Relaxed structures: Fm-3m Au(111) on Pm-3m CsPbF3(100)

10 cells of Au(111) on 3 of CsPbF3(100), with [1-21] along [010]; the film is strained by −0.9% and −4.7% in the plane and +3.7% along its normal. The learned potential PET-MAD placed the film on the substrate, for up to three pairs of terminations. DFT then relaxed up to 6 Å on each side of the interface, with the rest of the substrate held and the rest of the film rigid, and the same atoms of each slab alone.

The interface (Au50Cs12F36Pb12), relaxed in r2SCAN+rVV10:
110
Lattice="4.8015 0 0 0 14.4045 0 0 0 43.2" pbc="T T F"
F 2.376 2.401 6.73
F 2.376 7.202 6.73
F 2.376 12.004 6.73
Cs 0.022 0.003 6.894
Cs 0.022 4.804 6.894
Cs 0.022 9.606 6.894
F 2.346 0.023 8.921
F 0.057 2.371 8.916
F 2.346 4.824 8.921
F 0.057 7.172 8.916
F 2.346 9.626 8.921
F 0.057 11.974 8.916
Pb 2.434 2.416 9.03
Pb 2.434 7.218 9.03
Pb 2.434 12.019 9.03
Cs 0 0 11.57
F 2.401 2.401 11.57
Cs 0 4.801 11.57
F 2.401 7.202 11.57
Cs 0 9.603 11.57
F 2.401 12.004 11.57
F 2.401 0 13.971
F 0 2.401 13.971
Pb 2.401 2.401 13.971
F 2.401 4.801 13.971
F 0 7.202 13.971
Pb 2.401 7.202 13.971
F 2.401 9.603 13.971
F 0 12.004 13.971
Pb 2.401 12.004 13.971
Cs 0 0 16.372
F 2.401 2.401 16.372
Cs 0 4.801 16.372
F 2.401 7.202 16.372
Cs 0 9.603 16.372
F 2.401 12.004 16.372
F 2.401 0 18.772
F 0 2.401 18.772
Pb 2.401 2.401 18.772
F 2.401 4.801 18.772
F 0 7.202 18.772
Pb 2.401 7.202 18.772
F 2.401 9.603 18.772
F 0 12.004 18.772
Pb 2.401 12.004 18.772
Cs 0.008 0.009 21.139
Cs 0.009 4.8 21.143
F 2.415 2.411 21.228
F 2.421 7.238 21.242
Cs 0.01 9.608 21.174
F 2.416 11.982 21.241
F 2.41 0.007 23.023
F 2.41 4.813 23.034
F 0.016 2.405 23.083
F 0.025 7.199 23.086
F 2.414 9.613 23.132
F 0.019 12.017 23.086
Pb 2.412 2.404 23.46
Pb 2.415 7.191 23.468
Pb 2.414 12.029 23.467
Au 2.479 1.019 26.429
Au 0.076 2.465 26.416
Au 2.48 3.91 26.425
Au 0.08 5.338 26.422
Au 0.077 8.233 26.426
Au 2.478 9.666 26.408
Au 0.076 11.1 26.425
Au 0.08 13.994 26.421
Au 2.479 6.782 26.465
Au 2.479 12.551 26.461
Au 4.141 1.027 28.926
Au 1.74 2.464 28.93
Au 4.141 3.901 28.926
Au 1.743 5.343 28.932
Au 4.145 6.786 28.925
Au 1.741 8.229 28.93
Au 4.138 9.666 28.927
Au 1.741 11.104 28.93
Au 4.145 12.546 28.925
Au 1.743 13.989 28.932
Au 0.995 1.021 31.37
Au 3.396 2.462 31.37
Au 0.995 3.902 31.37
Au 3.396 5.343 31.37
Au 0.995 6.783 31.37
Au 3.396 8.223 31.37
Au 0.995 9.664 31.37
Au 3.396 11.104 31.37
Au 0.995 12.545 31.37
Au 3.396 13.985 31.37
Au 2.595 1.015 33.839
Au 0.195 2.456 33.839
Au 2.595 3.896 33.839
Au 0.195 5.337 33.839
Au 2.595 6.777 33.839
Au 0.195 8.217 33.839
Au 2.595 9.658 33.839
Au 0.195 11.098 33.839
Au 2.595 12.539 33.839
Au 0.195 13.979 33.839
Au 4.203 1.016 36.372
Au 1.802 2.457 36.372
Au 4.203 3.897 36.372
Au 1.802 5.338 36.372
Au 4.203 6.778 36.372
Au 1.802 8.219 36.372
Au 4.203 9.659 36.372
Au 1.802 11.1 36.372
Au 4.203 12.54 36.372
Au 1.802 13.98 36.372

The strained slab of Fm-3m Au(111) alone (Au50), relaxed in r2SCAN+rVV10:
50
Lattice="4.8015 0 0 0 14.4045 0 0 0 23.04" pbc="T T F"
Au 2.528 1.023 6.565
Au 0.127 2.464 6.565
Au 2.528 3.904 6.565
Au 0.127 5.345 6.565
Au 2.528 6.785 6.565
Au 0.127 8.225 6.565
Au 2.528 9.666 6.565
Au 0.127 11.106 6.565
Au 2.528 12.547 6.565
Au 0.127 13.987 6.565
Au 4.144 1.022 9.076
Au 1.743 2.462 9.076
Au 4.144 3.903 9.076
Au 1.743 5.343 9.076
Au 4.144 6.784 9.076
Au 1.743 8.224 9.076
Au 4.144 9.665 9.076
Au 1.743 11.105 9.076
Au 4.144 12.545 9.076
Au 1.743 13.986 9.076
Au 0.947 1.021 11.521
Au 3.347 2.461 11.521
Au 0.947 3.901 11.521
Au 3.347 5.342 11.521
Au 0.947 6.782 11.521
Au 3.347 8.223 11.521
Au 0.947 9.663 11.521
Au 3.347 11.104 11.521
Au 0.947 12.544 11.521
Au 3.347 13.985 11.521
Au 2.547 1.015 13.989
Au 0.146 2.455 13.989
Au 2.547 3.895 13.989
Au 0.146 5.336 13.989
Au 2.547 6.776 13.989
Au 0.146 8.217 13.989
Au 2.547 9.657 13.989
Au 0.146 11.098 13.989
Au 2.547 12.538 13.989
Au 0.146 13.979 13.989
Au 4.154 1.016 16.523
Au 1.754 2.456 16.523
Au 4.154 3.897 16.523
Au 1.754 5.337 16.523
Au 4.154 6.778 16.523
Au 1.754 8.218 16.523
Au 4.154 9.659 16.523
Au 1.754 11.099 16.523
Au 4.154 12.539 16.523
Au 1.754 13.98 16.523

The interface (Au50Cs12F36Pb12), relaxed in r2SCAN+rVV10:
110
Lattice="4.8015 0 0 0 14.4045 0 0 0 43.2" pbc="T T F"
Pb 2.391 2.399 6.721
Pb 2.391 7.2 6.721
Pb 2.391 12.002 6.721
F 2.389 0.003 7.13
F 4.801 2.4 7.131
F 2.389 4.804 7.13
F 4.801 7.201 7.131
F 2.389 9.605 7.13
F 4.801 12.003 7.131
F 2.397 2.399 8.929
F 2.397 7.201 8.929
F 2.397 12.002 8.929
Cs 4.796 -0.001 9.069
Cs 4.796 4.801 9.069
Cs 4.796 9.602 9.069
F 2.401 0 11.419
F 0 2.401 11.419
Pb 2.401 2.401 11.419
F 2.401 4.801 11.419
F 0 7.202 11.419
Pb 2.401 7.202 11.419
F 2.401 9.603 11.419
F 0 12.004 11.419
Pb 2.401 12.004 11.419
Cs 0 0 13.82
F 2.401 2.401 13.82
Cs 0 4.801 13.82
F 2.401 7.202 13.82
Cs 0 9.603 13.82
F 2.401 12.004 13.82
F 2.401 0 16.221
F 0 2.401 16.221
Pb 2.401 2.401 16.221
F 2.401 4.801 16.221
F 0 7.202 16.221
Pb 2.401 7.202 16.221
F 2.401 9.603 16.221
F 0 12.004 16.221
Pb 2.401 12.004 16.221
Cs 0 0 18.622
F 2.401 2.401 18.622
Cs 0 4.801 18.622
F 2.401 7.202 18.622
Cs 0 9.603 18.622
F 2.401 12.004 18.622
F 0.179 2.418 20.663
F 0.179 7.182 20.657
F 0.187 12.005 20.658
F 2.184 0 20.901
F 2.181 9.604 20.895
Pb 2.411 2.393 21.032
F 2.217 4.803 20.95
Pb 2.409 7.211 21.031
Pb 2.418 12.003 21.017
Cs 0.016 4.803 23.022
Cs 4.768 9.639 23.006
Cs 4.779 14.37 23.008
F 1.698 2.342 23.345
F 1.687 7.266 23.34
F 1.723 11.996 23.31
Au 1.703 1.943 26.28
Au 1.703 7.698 26.283
Au 4.103 3.376 26.423
Au 1.71 4.821 26.419
Au 4.103 6.265 26.421
Au 1.707 10.583 26.38
Au 4.106 12.023 26.406
Au 1.708 13.463 26.384
Au 4.1 0.505 26.452
Au 4.1 9.137 26.453
Au 0.97 0.503 28.887
Au 3.358 1.94 28.906
Au 0.966 3.371 28.89
Au 3.365 4.818 28.918
Au 0.966 6.265 28.891
Au 3.358 7.696 28.906
Au 0.97 9.133 28.886
Au 3.364 10.582 28.915
Au 0.964 12.02 28.897
Au 3.364 13.459 28.915
Au 2.614 0.493 31.342
Au 0.214 1.934 31.342
Au 2.614 3.374 31.342
Au 0.214 4.815 31.342
Au 2.614 6.255 31.342
Au 0.214 7.696 31.342
Au 2.614 9.136 31.342
Au 0.214 10.576 31.342
Au 2.614 12.017 31.342
Au 0.214 13.457 31.342
Au 4.215 0.487 33.811
Au 1.814 1.928 33.811
Au 4.215 3.368 33.811
Au 1.814 4.809 33.811
Au 4.215 6.249 33.811
Au 1.814 7.69 33.811
Au 4.215 9.13 33.811
Au 1.814 10.571 33.811
Au 4.215 12.011 33.811
Au 1.814 13.451 33.811
Au 1.021 0.489 36.344
Au 3.421 1.929 36.344
Au 1.021 3.369 36.344
Au 3.421 4.81 36.344
Au 1.021 6.25 36.344
Au 3.421 7.691 36.344
Au 1.021 9.131 36.344
Au 3.421 10.572 36.344
Au 1.021 12.012 36.344
Au 3.421 13.453 36.344
